Relaxed structures: Fm-3m Pt(111) on P63/mmc Lu(0001)

19 cells of Pt(111) on 12 of Lu(0001), with [32-5] along [1-100]; the film is strained by −0.1% and −0.1% in the plane and +0.3% along its normal. The learned potential PET-MAD placed the film on the substrate, for up to three pairs of terminations. DFT then relaxed up to 6 Å on each side of the interface, with the rest of the substrate held and the rest of the film rigid, and the same atoms of each slab alone.

The interface (Lu60Pt114), relaxed in r2SCAN+rVV10:
174
Lattice="0 12.1238 0 -10.4995 -6.0619 0 0 0 38.4" pbc="T T F"
Lu -7.003 -2.031 6.928
Lu -8.753 1 6.928
Lu -5.253 1 6.928
Lu -1.753 1 6.928
Lu -7.003 4.031 6.928
Lu -3.503 4.031 6.928
Lu -0.003 4.031 6.928
Lu -8.753 7.061 6.928
Lu -5.253 7.061 6.928
Lu -1.753 7.061 6.928
Lu -3.503 10.093 6.928
Lu -0.003 10.092 6.928
Lu -7.002 -4.041 9.553
Lu -8.752 -1.01 9.553
Lu -5.252 -1.01 9.553
Lu -1.752 -1.01 9.553
Lu -7.002 2.021 9.553
Lu -3.502 2.021 9.553
Lu -0.003 2.021 9.553
Lu -8.752 5.052 9.553
Lu -5.252 5.052 9.553
Lu -1.752 5.052 9.553
Lu -3.502 8.083 9.553
Lu -0.003 8.083 9.553
Lu -8.75 -5.052 12.267
Lu -7 -2.021 12.267
Lu -3.5 -2.021 12.267
Lu -8.75 1.01 12.267
Lu -5.25 1.01 12.267
Lu -1.75 1.01 12.267
Lu -7 4.041 12.267
Lu -3.5 4.041 12.267
Lu 0 4.041 12.267
Lu -5.25 7.072 12.267
Lu -1.75 7.072 12.267
Lu 0 10.103 12.267
Lu -7.012 -4.048 14.937
Lu -8.742 -1.016 14.917
Lu -10.492 2.019 14.918
Lu -8.736 5.034 14.937
Lu -1.751 5.046 14.914
Lu -5.24 5.059 14.938
Lu -5.241 -1.012 15.018
Lu -6.973 2.018 14.955
Lu -3.491 2.011 15.01
Lu -0.004 1.997 14.951
Lu -3.509 8.093 14.954
Lu -1.748 11.105 15.019
Lu -10.475 -1.979 17.734
Lu -8.796 1.015 17.749
Lu -1.715 7.027 17.739
Lu -7.031 -2.103 17.833
Lu -3.553 4.103 17.828
Lu -8.709 -5.028 17.867
Lu -10.398 4.061 17.852
Lu -7.027 4.065 17.876
Lu -5.246 7.026 17.863
Lu -5.382 1.051 17.966
Lu -1.654 1.114 17.96
Lu -3.456 9.973 17.973
Pt -9.121 -0.884 19.797
Pt -10.437 1.586 19.809
Pt -1.429 5.28 19.795
Pt -7.434 1.366 19.949
Pt -0.291 2.691 19.93
Pt -4.157 5.694 19.94
Pt -6.988 6.043 19.905
Pt -2.732 7.973 19.948
Pt -8.099 -3.448 19.951
Pt -5.678 3.439 20.017
Pt -8.7 3.738 19.963
Pt -9.874 6.197 20.013
Pt -5.39 8.457 20.027
Pt -6.374 -1.108 20.108
Pt -2.968 3.01 20.085
Pt -1.107 10.12 20.121
Pt -3.734 -1.566 20.437
Pt -2.03 0.512 20.411
Pt -4.676 0.943 20.415
Pt -10.489 -0.032 22.221
Pt -9.359 -2.557 22.312
Pt -8.861 2.212 22.326
Pt -1.584 3.81 22.349
Pt -7.172 4.459 22.325
Pt -2.741 6.317 22.316
Pt -5.527 6.656 22.326
Pt -8.259 6.987 22.325
Pt -6.649 -2.894 22.406
Pt -7.763 -0.299 22.356
Pt -4.384 4.143 22.398
Pt -9.923 4.73 22.409
Pt -1.118 8.525 22.37
Pt -0.464 1.256 22.489
Pt -6.101 1.95 22.49
Pt -3.89 8.829 22.502
Pt -2.181 -1.046 22.626
Pt -5.025 -0.649 22.624
Pt -3.251 1.615 22.613
Pt -9.04 0.616 24.642
Pt -0.143 4.453 24.64
Pt -1.27 6.953 24.645
Pt -9.512 -4.152 24.685
Pt -5.164 -2.297 24.747
Pt -7.908 -1.924 24.675
Pt -0.686 -0.348 24.746
Pt -6.302 0.32 24.747
Pt -1.774 2.232 24.745
Pt -4.608 2.552 24.742
Pt -7.4 2.873 24.686
Pt -10.135 3.145 24.679
Pt -2.912 4.744 24.673
Pt -5.71 5.072 24.67
Pt -8.453 5.407 24.671
Pt -4.043 7.245 24.69
Pt -6.793 7.613 24.67
Pt -3.487 -0.029 24.788
Pt -2.385 9.478 24.751
Pt -8.092 -3.55 26.954
Pt -3.671 -1.636 26.954
Pt -6.434 -1.317 26.954
Pt -9.197 -0.998 26.954
Pt -2.014 0.598 26.954
Pt -4.777 0.917 26.954
Pt -7.54 1.236 26.954
Pt -10.303 1.555 26.954
Pt -0.356 2.831 26.954
Pt -3.119 3.15 26.954
Pt -5.882 3.469 26.954
Pt -8.645 3.788 26.954
Pt -1.461 5.383 26.954
Pt -4.224 5.702 26.954
Pt -6.987 6.022 26.954
Pt -9.75 6.34 26.954
Pt -2.566 7.936 26.954
Pt -5.329 8.255 26.954
Pt -0.908 10.169 26.954
Pt -6.618 -2.912 29.207
Pt -9.381 -2.593 29.207
Pt -2.197 -0.998 29.207
Pt -4.961 -0.679 29.207
Pt -7.724 -0.36 29.207
Pt -10.487 -0.041 29.207
Pt -0.54 1.235 29.207
Pt -3.303 1.554 29.207
Pt -6.066 1.873 29.207
Pt -8.829 2.192 29.207
Pt -1.645 3.788 29.207
Pt -4.408 4.107 29.207
Pt -7.171 4.426 29.207
Pt -9.934 4.745 29.207
Pt -2.75 6.34 29.207
Pt -5.513 6.659 29.207
Pt -8.276 6.978 29.207
Pt -1.092 8.573 29.207
Pt -3.855 8.892 29.207
Pt -9.569 -4.187 31.5
Pt -5.148 -2.272 31.5
Pt -7.911 -1.953 31.5
Pt -0.727 -0.358 31.5
Pt -3.49 -0.039 31.5
Pt -6.253 0.28 31.5
Pt -9.016 0.599 31.5
Pt -1.832 2.194 31.5
Pt -4.595 2.513 31.5
Pt -7.358 2.832 31.5
Pt -10.121 3.151 31.5
Pt -0.174 4.428 31.5
Pt -2.937 4.747 31.5
Pt -5.7 5.066 31.5
Pt -8.463 5.385 31.5
Pt -1.28 6.98 31.5
Pt -4.043 7.299 31.5
Pt -6.806 7.618 31.5
Pt -2.385 9.532 31.5

The strained slab of Fm-3m Pt(111) alone (Pt114), relaxed in r2SCAN+rVV10:
114
Lattice="0 12.1238 0 -10.4995 -6.0619 0 0 0 25.6" pbc="T T F"
Pt -8.091 -3.529 7.13
Pt -3.67 -1.615 7.128
Pt -6.432 -1.296 7.129
Pt -9.197 -0.978 7.131
Pt -2.012 0.618 7.128
Pt -4.778 0.936 7.129
Pt -7.541 1.257 7.13
Pt -10.303 1.574 7.13
Pt -0.356 2.851 7.131
Pt -3.12 3.17 7.129
Pt -5.881 3.489 7.129
Pt -8.644 3.808 7.13
Pt -1.462 5.404 7.13
Pt -4.224 5.723 7.129
Pt -6.987 6.043 7.129
Pt -9.749 6.361 7.13
Pt -2.565 7.956 7.129
Pt -5.329 8.276 7.128
Pt -0.907 10.19 7.13
Pt -6.618 -2.899 9.422
Pt -9.383 -2.582 9.423
Pt -2.197 -0.987 9.421
Pt -4.96 -0.666 9.421
Pt -7.724 -0.348 9.422
Pt -10.489 -0.031 9.423
Pt -0.539 1.246 9.422
Pt -3.302 1.566 9.42
Pt -6.066 1.885 9.422
Pt -8.829 2.203 9.423
Pt -1.647 3.799 9.422
Pt -4.409 4.118 9.422
Pt -7.169 4.437 9.423
Pt -9.933 4.755 9.422
Pt -2.751 6.352 9.422
Pt -5.513 6.673 9.422
Pt -8.275 6.989 9.422
Pt -1.093 8.585 9.422
Pt -3.854 8.905 9.421
Pt -9.565 -4.183 11.675
Pt -5.144 -2.267 11.674
Pt -7.908 -1.95 11.674
Pt -0.722 -0.355 11.674
Pt -3.486 -0.035 11.674
Pt -6.25 0.284 11.674
Pt -9.013 0.602 11.675
Pt -1.829 2.198 11.674
Pt -4.592 2.517 11.674
Pt -7.354 2.836 11.675
Pt -10.117 3.155 11.675
Pt -0.172 4.431 11.674
Pt -2.935 4.751 11.674
Pt -5.696 5.07 11.674
Pt -8.459 5.389 11.675
Pt -1.276 6.984 11.674
Pt -4.039 7.305 11.675
Pt -6.801 7.623 11.674
Pt -2.381 9.537 11.674
Pt -8.087 -3.547 13.926
Pt -3.667 -1.633 13.926
Pt -6.43 -1.314 13.926
Pt -9.193 -0.995 13.926
Pt -2.009 0.601 13.926
Pt -4.772 0.92 13.926
Pt -7.535 1.239 13.926
Pt -10.298 1.558 13.926
Pt -0.351 2.834 13.926
Pt -3.114 3.153 13.926
Pt -5.877 3.472 13.926
Pt -8.64 3.791 13.926
Pt -1.456 5.386 13.926
Pt -4.219 5.705 13.926
Pt -6.982 6.024 13.926
Pt -9.745 6.343 13.926
Pt -2.561 7.939 13.926
Pt -5.324 8.258 13.926
Pt -0.903 10.172 13.926
Pt -6.614 -2.909 16.18
Pt -9.377 -2.59 16.18
Pt -2.193 -0.995 16.18
Pt -4.956 -0.676 16.18
Pt -7.719 -0.357 16.18
Pt -10.482 -0.038 16.18
Pt -0.535 1.238 16.18
Pt -3.298 1.557 16.18
Pt -6.061 1.876 16.18
Pt -8.824 2.195 16.18
Pt -1.64 3.791 16.18
Pt -4.403 4.11 16.18
Pt -7.166 4.429 16.18
Pt -9.929 4.748 16.18
Pt -2.745 6.343 16.18
Pt -5.508 6.662 16.18
Pt -8.271 6.981 16.18
Pt -1.087 8.576 16.18
Pt -3.851 8.895 16.18
Pt -9.564 -4.184 18.472
Pt -5.143 -2.269 18.472
Pt -7.906 -1.95 18.472
Pt -0.722 -0.355 18.472
Pt -3.485 -0.036 18.472
Pt -6.248 0.283 18.472
Pt -9.011 0.602 18.472
Pt -1.827 2.197 18.472
Pt -4.59 2.516 18.472
Pt -7.353 2.835 18.472
Pt -10.116 3.154 18.472
Pt -0.17 4.431 18.472
Pt -2.933 4.75 18.472
Pt -5.696 5.069 18.472
Pt -8.459 5.388 18.472
Pt -1.275 6.983 18.472
Pt -4.038 7.302 18.472
Pt -6.801 7.621 18.472
Pt -2.38 9.535 18.472
